Relaxed structures: Hf4PbGeAs6

In Hf4PbGeAs6, every Ge atom was replaced by Si, Ga or Sn. Each began in the structure of Hf4PbGeAs6, and the atoms and the lattice relaxed within its symmetry.

Hf4PbGeAs6 (I-42m), relaxed in PBEsol (our DFT code):
{"group": "I-42m", "cell": {"a": 5.337, "c": 16.224}, "sites": [["As", "4c", 0, 0.5, 0], ["As", "8i", 0.2448, 0.2448, 0.8103], ["Ge", "2b", 0, 0, 0.5], ["Hf", "8i", 0.2398, 0.2398, 0.638], ["Pb", "2a", 0, 0, 0]]}

Hf4PbGeAs6 (I-42m), relaxed in LDA (VASP):
{"group": "I-42m", "cell": {"a": 5.311, "c": 16.081}, "sites": [["As", "4c", 0, 0.5, 0], ["As", "8i", 0.2448, 0.2448, 0.8105], ["Ge", "2b", 0, 0, 0.5], ["Hf", "8i", 0.2397, 0.2397, 0.638], ["Pb", "2a", 0, 0, 0]]}

Hf4PbGeAs6 (I-42m), relaxed in rMS-RPBEl (VASP):
{"group": "I-42m", "cell": {"a": 5.369, "c": 16.32}, "sites": [["As", "4c", 0, 0.5, 0], ["As", "8i", 0.2448, 0.2448, 0.8099], ["Ge", "2b", 0, 0, 0.5], ["Hf", "8i", 0.2397, 0.2397, 0.638], ["Pb", "2a", 0, 0, 0]]}

Hf4PbGeAs6 (I-42m), relaxed in rev-vdW-DF2 (CP2K):
{"group": "I-42m", "cell": {"a": 5.442, "c": 16.408}, "sites": [["As", "4c", 0, 0.5, 0], ["As", "8i", 0.2441, 0.2441, 0.8115], ["Ge", "2b", 0, 0, 0.5], ["Hf", "8i", 0.2379, 0.2379, 0.6393], ["Pb", "2a", 0, 0, 0]]}

Hf4PbSiAs6 (I-42m), relaxed in LDA (VASP):
{"group": "I-42m", "cell": {"a": 5.278, "c": 16.083}, "sites": [["As", "4c", 0, 0.5, 0], ["As", "8i", 0.2439, 0.2439, 0.8098], ["Hf", "8i", 0.2382, 0.2382, 0.6369], ["Pb", "2a", 0, 0, 0], ["Si", "2b", 0, 0, 0.5]]}

Hf4PbSiAs6 (I-42m), relaxed in r2SCAN (our DFT code):
{"group": "I-42m", "cell": {"a": 5.347, "c": 16.384}, "sites": [["As", "4c", 0, 0.5, 0], ["As", "8i", 0.2443, 0.2443, 0.8103], ["Hf", "8i", 0.2383, 0.2383, 0.6378], ["Pb", "2a", 0, 0, 0], ["Si", "2b", 0, 0, 0.5]]}

Hf4PbSiAs6 (I-42m), relaxed in rMS-RPBEl (VASP):
{"group": "I-42m", "cell": {"a": 5.334, "c": 16.32}, "sites": [["As", "4c", 0, 0.5, 0], ["As", "8i", 0.2436, 0.2436, 0.8092], ["Hf", "8i", 0.2378, 0.2378, 0.6368], ["Pb", "2a", 0, 0, 0], ["Si", "2b", 0, 0, 0.5]]}

Hf4PbSiAs6 (I-42m), relaxed in HSE06 (our DFT code):
{"group": "I-42m", "cell": {"a": 5.326, "c": 16.403}, "sites": [["As", "4c", 0, 0.5, 0], ["As", "8i", 0.2442, 0.2442, 0.8096], ["Hf", "8i", 0.2389, 0.2389, 0.6374], ["Pb", "2a", 0, 0, 0], ["Si", "2b", 0, 0, 0.5]]}

Hf4PbSiAs6 (I-42m), relaxed in rev-vdW-DF2 (CP2K):
{"group": "I-42m", "cell": {"a": 5.407, "c": 16.38}, "sites": [["As", "4c", 0, 0.5, 0], ["As", "8i", 0.2426, 0.2426, 0.8109], ["Hf", "8i", 0.2354, 0.2354, 0.6377], ["Pb", "2a", 0, 0, 0], ["Si", "2b", 0, 0, 0.5]]}

Hf4GaPbAs6 (I-42m), relaxed in LDA (VASP):
{"group": "I-42m", "cell": {"a": 5.279, "c": 16.193}, "sites": [["As", "4c", 0, 0.5, 0], ["As", "8i", 0.2469, 0.2469, 0.8103], ["Ga", "2b", 0, 0, 0.5], ["Hf", "8i", 0.2413, 0.2413, 0.639], ["Pb", "2a", 0, 0, 0]]}

Hf4GaPbAs6 (I-42m), relaxed in r2SCAN (our DFT code):
{"group": "I-42m", "cell": {"a": 5.342, "c": 16.56}, "sites": [["As", "4c", 0, 0.5, 0], ["As", "8i", 0.2478, 0.2478, 0.8101], ["Ga", "2b", 0, 0, 0.5], ["Hf", "8i", 0.2424, 0.2424, 0.6403], ["Pb", "2a", 0, 0, 0]]}

Hf4GaPbAs6 (I-42m), relaxed in rMS-RPBEl (VASP):
{"group": "I-42m", "cell": {"a": 5.333, "c": 16.466}, "sites": [["As", "4c", 0, 0.5, 0], ["As", "8i", 0.2474, 0.2474, 0.8094], ["Ga", "2b", 0, 0, 0.5], ["Hf", "8i", 0.242, 0.242, 0.6392], ["Pb", "2a", 0, 0, 0]]}

Hf4GaPbAs6 (I-42m), relaxed in HSE06 (our DFT code):
{"group": "I-42m", "cell": {"a": 5.325, "c": 16.582}, "sites": [["As", "4c", 0, 0.5, 0], ["As", "8i", 0.2478, 0.2478, 0.8094], ["Ga", "2b", 0, 0, 0.5], ["Hf", "8i", 0.2428, 0.2428, 0.64], ["Pb", "2a", 0, 0, 0]]}

Hf4GaPbAs6 (I-42m), relaxed in rev-vdW-DF2 (CP2K):
{"group": "I-42m", "cell": {"a": 5.406, "c": 16.536}, "sites": [["As", "4c", 0, 0.5, 0], ["As", "8i", 0.2467, 0.2467, 0.811], ["Ga", "2b", 0, 0, 0.5], ["Hf", "8i", 0.2402, 0.2402, 0.6402], ["Pb", "2a", 0, 0, 0]]}

Hf4SnPbAs6 (I-42m), relaxed in LDA (VASP):
{"group": "I-42m", "cell": {"a": 5.381, "c": 16.225}, "sites": [["As", "4c", 0, 0.5, 0], ["As", "8i", 0.2485, 0.2485, 0.811], ["Hf", "8i", 0.247, 0.247, 0.6413], ["Pb", "2a", 0, 0, 0], ["Sn", "2b", 0, 0, 0.5]]}

Hf4SnPbAs6 (I-42m), relaxed in r2SCAN (our DFT code):
{"group": "I-42m", "cell": {"a": 5.445, "c": 16.579}, "sites": [["As", "4c", 0, 0.5, 0], ["As", "8i", 0.2485, 0.2485, 0.8105], ["Hf", "8i", 0.247, 0.247, 0.6425], ["Pb", "2a", 0, 0, 0], ["Sn", "2b", 0, 0, 0.5]]}

Hf4SnPbAs6 (I-42m), relaxed in rMS-RPBEl (VASP):
{"group": "I-42m", "cell": {"a": 5.436, "c": 16.481}, "sites": [["As", "4c", 0, 0.5, 0], ["As", "8i", 0.2486, 0.2486, 0.8103], ["Hf", "8i", 0.2472, 0.2472, 0.6413], ["Pb", "2a", 0, 0, 0], ["Sn", "2b", 0, 0, 0.5]]}

Hf4SnPbAs6 (I-42m), relaxed in HSE06 (our DFT code):
{"group": "I-42m", "cell": {"a": 5.424, "c": 16.599}, "sites": [["As", "4c", 0, 0.5, 0], ["As", "8i", 0.2486, 0.2486, 0.8097], ["Hf", "8i", 0.2475, 0.2475, 0.6419], ["Pb", "2a", 0, 0, 0], ["Sn", "2b", 0, 0, 0.5]]}

Hf4SnPbAs6 (I-42m), relaxed in rev-vdW-DF2 (CP2K):
{"group": "I-42m", "cell": {"a": 5.516, "c": 16.577}, "sites": [["As", "4c", 0, 0.5, 0], ["As", "8i", 0.2478, 0.2478, 0.8117], ["Hf", "8i", 0.2457, 0.2457, 0.6429], ["Pb", "2a", 0, 0, 0], ["Sn", "2b", 0, 0, 0.5]]}

Hf4SnPbAs6 (I-42m), held on the lattice of Hf4PbGeAs6, relaxed in PBEsol (our DFT code):
{"group": "I-42m", "cell": {"a": 5.337, "c": 16.224}, "sites": [["As", "4c", 0, 0.5, 0], ["As", "8i", 0.2486, 0.2486, 0.8102], ["Hf", "8i", 0.2473, 0.2473, 0.6408], ["Pb", "2a", 0, 0, 0], ["Sn", "2b", 0, 0, 0.5]]}

Hf4SnPbAs6 (I-42m), held on the lattice of Hf4PbGeAs6, relaxed in LDA (VASP):
{"group": "I-42m", "cell": {"a": 5.312, "c": 16.079}, "sites": [["As", "4c", 0, 0.5, 0], ["As", "8i", 0.2486, 0.2486, 0.8105], ["Hf", "8i", 0.2474, 0.2474, 0.6408], ["Pb", "2a", 0, 0, 0], ["Sn", "2b", 0, 0, 0.5]]}

Hf4SnPbAs6 (I-42m), held on the lattice of Hf4PbGeAs6, relaxed in r2SCAN (our DFT code):
{"group": "I-42m", "cell": {"a": 5.38, "c": 16.391}, "sites": [["As", "4c", 0, 0.5, 0], ["As", "8i", 0.2486, 0.2486, 0.8103], ["Hf", "8i", 0.2473, 0.2473, 0.6418], ["Pb", "2a", 0, 0, 0], ["Sn", "2b", 0, 0, 0.5]]}

Hf4SnPbAs6 (I-42m), held on the lattice of Hf4PbGeAs6, relaxed in rMS-RPBEl (VASP):
{"group": "I-42m", "cell": {"a": 5.368, "c": 16.322}, "sites": [["As", "4c", 0, 0.5, 0], ["As", "8i", 0.2487, 0.2487, 0.8099], ["Hf", "8i", 0.2475, 0.2475, 0.6408], ["Pb", "2a", 0, 0, 0], ["Sn", "2b", 0, 0, 0.5]]}

Hf4SnPbAs6 (I-42m), held on the lattice of Hf4PbGeAs6, relaxed in HSE06 (our DFT code):
{"group": "I-42m", "cell": {"a": 5.36, "c": 16.41}, "sites": [["As", "4c", 0, 0.5, 0], ["As", "8i", 0.2487, 0.2487, 0.8096], ["Hf", "8i", 0.2477, 0.2477, 0.6413], ["Pb", "2a", 0, 0, 0], ["Sn", "2b", 0, 0, 0.5]]}

Hf4SnPbAs6 (I-42m), held on the lattice of Hf4PbGeAs6, relaxed in rev-vdW-DF2 (CP2K):
{"group": "I-42m", "cell": {"a": 5.442, "c": 16.41}, "sites": [["As", "4c", 0, 0.5, 0], ["As", "8i", 0.248, 0.248, 0.8113], ["Hf", "8i", 0.2463, 0.2463, 0.6421], ["Pb", "2a", 0, 0, 0], ["Sn", "2b", 0, 0, 0.5]]}
